Relaxed surfaces of Hg6Si2O7 (C2/m)

Miller indices refer to the conventional cell with roughly a = 11.8 Å, b = 7.6 Å, c = 6.1 Å, beta = 111.6°. A slab's termination, or an adsorbate's site, needn't be the most stable one. Unless it was free, the lattice is the bulk crystal's, which may come from another functional.

A (10-1) slab (24 Hg, 28 O and 8 Si atoms), relaxed in r2SCAN:
60
Lattice="7.6339 0 0 0 11.1296 0 0 0 26.959" pbc="T T F"
O 0.179 3.137 7.184
Hg 0.838 5.07 7.508
Hg 1.203 7.578 7.95
O 1.233 9.601 8.273
O 7.529 0.773 8.49
O 6.206 9.597 8.483
Si 7.565 2.411 8.625
Hg 4.552 10.866 8.846
Si 7.598 10.334 8.972
Hg 2.778 1.497 9.132
Hg 5.765 4.97 9.156
Hg 5.337 7.487 9.174
O 6.184 2.923 9.333
O 1.218 2.823 9.561
O 3.925 8.825 10.138
O 0.064 10.286 10.615
Hg 0.143 8.316 11.436
O 5.052 4.725 11.509
O 2.348 4.869 11.746
Si 3.854 8.612 11.748
Hg 5.623 2.698 11.882
Hg 1.923 2.804 12.005
O 3.848 7.018 12.092
Hg 2.037 0.242 12.197
Hg 5.638 0.173 12.24
Si 3.785 5.406 12.287
Hg 0.106 5.923 12.379
O 2.479 9.271 12.354
O 5.183 9.245 12.479
O 7.532 3.956 13.209
O 3.924 5.111 13.897
O 1.39 10.852 14.58
O 6.331 10.861 14.725
Hg 3.743 3.181 14.794
Si 0.025 3.608 14.816
Hg 1.819 8.746 14.8
O 0.041 1.981 14.925
Hg 5.903 8.758 14.876
Hg 1.967 6.227 15.237
Hg 5.693 6.232 15.199
Si 0.074 0.393 15.277
O 1.426 4.151 15.445
Hg 3.817 0.698 15.453
O 6.363 4.186 15.633
O 3.892 9.786 16.081
O 3.792 5.625 16.678
O 0.194 0.232 16.914
Si 3.976 9.621 17.718
Hg 1.503 1.646 17.799
Hg 5.673 3.737 17.936
O 3.971 8.006 18.047
Hg 5.637 1.153 18.104
Si 3.927 6.369 18.104
Hg 0.988 9.176 18.205
O 5.34 10.242 18.33
Hg 6.861 7.391 18.382
O 2.67 10.376 18.358
Hg 2.272 3.951 18.555
O 5.433 5.866 18.653
O 2.748 5.882 19.106

A (010) slab (18 Hg, 21 O and 6 Si atoms), relaxed in r2SCAN:
45
Lattice="6.1009 0 0 -1.7551 10.9903 0 0 0 25.4384" pbc="T T F"
Hg 2.979 1.278 7.28
Hg 1.366 9.713 7.28
O 2.875 3.286 7.551
O 1.471 7.705 7.551
Si 2.152 3.869 8.891
O 2.173 5.495 8.867
Si 2.194 7.121 8.891
O 0.6 3.326 8.994
O 3.746 7.664 8.994
Hg 0.211 1.271 9.111
Hg 4.134 9.72 9.111
O 2.955 3.378 10.247
O 1.39 7.613 10.247
Hg 3.053 1.288 10.75
Hg 5.224 4.226 10.807
Hg -0.878 6.764 10.807
Hg 1.293 9.702 10.75
O 5.335 2.109 11.371
O -0.989 8.882 11.371
O 0 0 12.719
Si 0.007 1.617 12.719
O 1.57 2.13 12.719
Hg 1.959 4.24 12.719
Hg 2.387 6.751 12.719
O 2.776 8.86 12.719
Si 4.339 9.373 12.719
O 5.335 2.109 14.067
O -0.989 8.882 14.067
Hg 5.224 4.226 14.632
Hg -0.878 6.764 14.632
Hg 3.053 1.288 14.688
Hg 1.293 9.702 14.688
O 2.955 3.378 15.191
O 1.39 7.613 15.191
Hg 0.211 1.271 16.327
Hg 4.134 9.72 16.327
O 0.6 3.326 16.444
O 3.746 7.664 16.444
Si 2.152 3.869 16.547
Si 2.194 7.121 16.547
O 2.173 5.495 16.571
O 2.875 3.286 17.887
O 1.471 7.705 17.887
Hg 2.979 1.278 18.158
Hg 1.366 9.713 18.158

A (021) slab (24 Hg, 28 O and 8 Si atoms), relaxed in r2SCAN:
60
Lattice="7.7585 0 0 2.1746 10.416 0 0 0 27.5376" pbc="T T F"
O 8.807 5.116 7.396
Hg 2.946 4.543 8.039
O 6.677 6.278 8.63
O 4.129 6.89 8.551
O 5.989 8.866 8.573
Hg 5.27 3.776 8.749
Si 8.013 5.341 8.801
Hg 2.648 0.159 8.965
Hg 2.385 7.962 8.96
Si 5.567 7.382 9.142
Hg 1.085 2.186 9.217
O 7.384 3.824 9.263
Hg 8.229 9.583 9.427
O 1.309 5.866 9.879
O 4.84 0.754 10.188
O 5.573 7.427 10.779
O 1.248 2.659 11.726
Si 4.872 0.931 11.817
Hg 4.387 8.941 11.774
Hg 7.212 3.819 11.998
O 3.094 4.606 12.087
O 3.777 2.059 12.21
Hg 1.754 6.248 12.207
Hg 0.382 0.252 12.259
O 6.345 1.438 12.324
Hg 5.384 5.543 12.433
Si 2.6 3.126 12.545
Hg 7.984 8.274 12.533
O 6.641 9.948 12.586
O 4.307 7.16 13.39
O 2.29 3.081 14.148
O 7.714 0.293 14.952
Hg 6.371 1.967 15.005
Si 3.997 7.116 14.993
Hg 1.213 4.698 15.104
O 8.011 8.803 15.214
Hg 4.843 3.993 15.33
O 2.82 8.183 15.327
Hg 6.215 9.989 15.279
O 3.503 5.635 15.45
Hg 7.144 6.423 15.539
Si 9.484 9.31 15.72
Hg 2.21 1.301 15.764
O 5.349 7.583 15.811
O 1.024 2.815 16.758
O 9.516 9.488 17.35
O 5.288 4.375 17.659
Hg 6.127 0.658 18.11
O 6.972 6.417 18.275
Hg 5.512 8.055 18.32
Si 1.03 2.859 18.396
Hg 4.212 2.279 18.578
Hg 3.949 10.082 18.572
Si 6.342 4.9 18.736
Hg 9.086 6.465 18.788
O 7.678 3.964 18.908
O 0.608 1.375 18.965
O 2.468 3.351 18.987
Hg 3.651 5.698 19.499
O 5.549 5.125 20.141

A (11-1) slab (36 Hg, 42 O and 12 Si atoms), relaxed in r2SCAN with the first 32 atoms held:
90
Lattice="7.7585 0 0 -1.8283 13.9501 0 0 0 28.3277" pbc="T T F"
Hg 0.425 0.926 11.799
Hg -0.489 7.901 11.799
O 6.894 2.531 12.36
O 5.98 9.506 12.36
Hg 4.561 1.359 12.554
Hg 3.647 8.334 12.554
O 4.95 6.629 12.686
O 4.036 13.604 12.686
Hg 2.752 3.129 12.865
Hg 1.838 10.104 12.865
O 0.973 4.242 13.332
O 0.059 11.217 13.332
Si -0.439 3.48 13.635
Si -1.354 10.455 13.635
O 6.178 4.611 13.845
O 5.263 11.586 13.845
Si 5.036 5.741 14.054
Si 4.122 12.716 14.054
O 3.623 4.98 14.357
O 2.709 11.955 14.357
Hg 1.844 6.092 14.824
Hg 0.93 13.067 14.824
O 7.405 2.592 15.003
O 6.491 9.567 15.003
Hg 0.95 0.888 15.136
Hg 0.035 7.863 15.136
O 5.461 6.69 15.329
O 4.547 13.666 15.329
Hg 5.086 1.321 15.89
Hg 4.171 8.296 15.89
Hg 3.514 3.231 16.528
Hg 2.6 10.206 16.528
O 2.648 7.033 7.731
O 3.905 0.008 7.813
Hg 0.669 6.012 7.816
O 1.597 4.101 7.949
Hg -0.15 13.159 7.851
Hg 6.309 7.477 8.031
O 1.02 11.266 7.963
Hg 7.439 0.81 8.138
Hg 3.101 12.061 8.269
O 5.682 1.894 8.512
O 4.563 8.731 8.458
Si 4.293 1.15 8.94
Si 3.128 7.993 8.884
O 3.09 2.22 9.115
Si 1.891 3.326 9.31
O 2.073 9.211 9.251
Si 0.905 10.326 9.326
O -0.567 9.673 9.469
Hg 5.235 10.584 9.471
O 0.539 2.488 9.785
Hg 6.509 3.744 9.995
Hg 4.663 5.508 10.285
O 3.376 7.228 10.331
O 4.49 0.379 10.379
O 2.34 4.314 10.571
O 1.323 11.287 10.605
Hg 4.089 12.653 10.714
Hg 1.081 5.964 11.119
Hg 0.041 12.838 11.227
O 1.302 11.809 17.041
O 2.221 4.802 17.082
Hg -1.041 10.703 17.259
Hg -0.088 3.652 17.398
O 1.132 1.883 17.464
O 0.276 9.033 17.481
Hg 5.829 5.403 17.624
Hg 4.826 12.416 17.553
O 4.044 6.578 17.957
O 3.095 13.539 18.071
Si 2.645 5.801 18.336
O 1.471 6.92 18.391
Si 1.713 12.722 18.357
O 0.46 13.735 18.574
Si 0.36 8.021 18.771
Si 1.411 1.142 18.891
O 6.684 7.293 19.028
O 7.684 0.494 19.401
Hg 4.943 8.374 19.419
Hg 5.971 1.812 19.735
O 2.74 5.032 19.742
Hg 3.092 10.095 19.716
O 1.812 11.761 19.68
Hg 3.87 3.263 19.852
O 2 2.01 20.065
O 0.871 8.811 20.124
Hg -1.428 12.686 20.492
Hg -0.266 10.447 20.634
Hg 0.144 4.137 20.818

A (11-1) slab (36 Hg, 42 O and 12 Si atoms), relaxed in r2SCAN:
90
Lattice="7.7585 0 0 -1.8283 13.9501 0 0 0 28.9661" pbc="T T F"
Hg -0.067 10.427 7.684
Hg 1.137 8.214 7.866
O -0.389 4.962 8.233
O -1.217 12.058 8.184
Hg 5.501 3.739 8.485
O 6.468 1.888 8.598
Hg 3.47 5.294 8.726
O 5.642 9.114 8.696
Hg 4.345 10.766 8.663
Hg 2.481 12.479 8.91
O 1.648 6.491 9
O 0.742 13.589 9.233
Si 0.157 5.806 9.443
Si -0.688 12.86 9.522
O -0.745 7.145 9.783
O 0.025 0.001 9.92
Si 6.602 1.115 9.99
Si 5.763 8.158 10.019
O 4.385 7.33 10.31
O 5.215 0.321 10.398
Hg 3.424 1.5 10.655
Hg 2.644 8.456 10.845
O -0.564 11.853 10.813
Hg 1.594 3.257 10.888
O 0.395 5.026 10.856
Hg 0.747 10.174 11.055
O 7.034 2.106 11.252
O 6.172 9.075 11.332
Hg 5.71 3.635 11.85
Hg 4.903 10.697 11.899
Hg 4.153 5.548 12.489
Hg 3.305 12.613 12.465
O 3.798 0.211 13.038
O 2.904 7.19 13.036
Hg -0.34 13.01 13.131
Hg 0.527 5.977 13.156
O 1.856 4.301 13.286
O 0.947 11.279 13.279
Hg 7.447 0.845 13.466
Hg 6.508 7.772 13.514
O 5.647 1.929 13.979
O 4.735 8.906 14.001
Si 4.231 1.173 14.298
Si 3.322 8.15 14.307
O 3.089 2.305 14.483
O 2.175 9.28 14.483
Si 1.946 3.438 14.668
Si 1.027 10.411 14.66
O 0.531 2.682 14.987
O -0.386 9.654 14.965
Hg 6.489 3.766 15.5
Hg 5.6 10.789 15.452
O 4.322 0.31 15.68
O 3.402 7.282 15.687
Hg 4.689 5.551 15.835
Hg 3.822 12.584 15.81
O 2.379 4.4 15.928
O 1.446 11.371 15.93
Hg 1.044 5.948 16.501
Hg 0.197 13.013 16.477
Hg 0.468 0.976 17.116
Hg -0.554 7.864 17.067
O 5.936 9.486 17.634
O 6.902 2.505 17.714
Hg 3.602 8.387 17.912
Hg 4.583 1.354 18.078
Hg 1.705 10.105 18.121
O 3.954 13.534 18.11
O 4.913 6.708 18.153
Hg 2.753 3.111 18.311
O 0.963 4.29 18.569
O -0.036 11.231 18.656
Si 6.345 10.403 18.947
Si -0.425 3.496 18.976
O 6.153 4.61 19.046
O 5.095 11.415 19.183
Si 5.038 5.701 19.444
Si 4.192 12.755 19.524
O 3.608 4.972 19.733
O 2.701 12.07 19.966
Hg 1.868 6.082 20.056
Hg 0.879 13.267 20.24
Hg 0.004 7.795 20.304
O 6.466 9.446 20.27
O -0.291 2.723 20.368
Hg 0.677 0.872 20.481
O 4.738 13.599 20.733
O 5.566 6.502 20.782
Hg 3.212 10.347 21.1
Hg 4.416 8.134 21.282
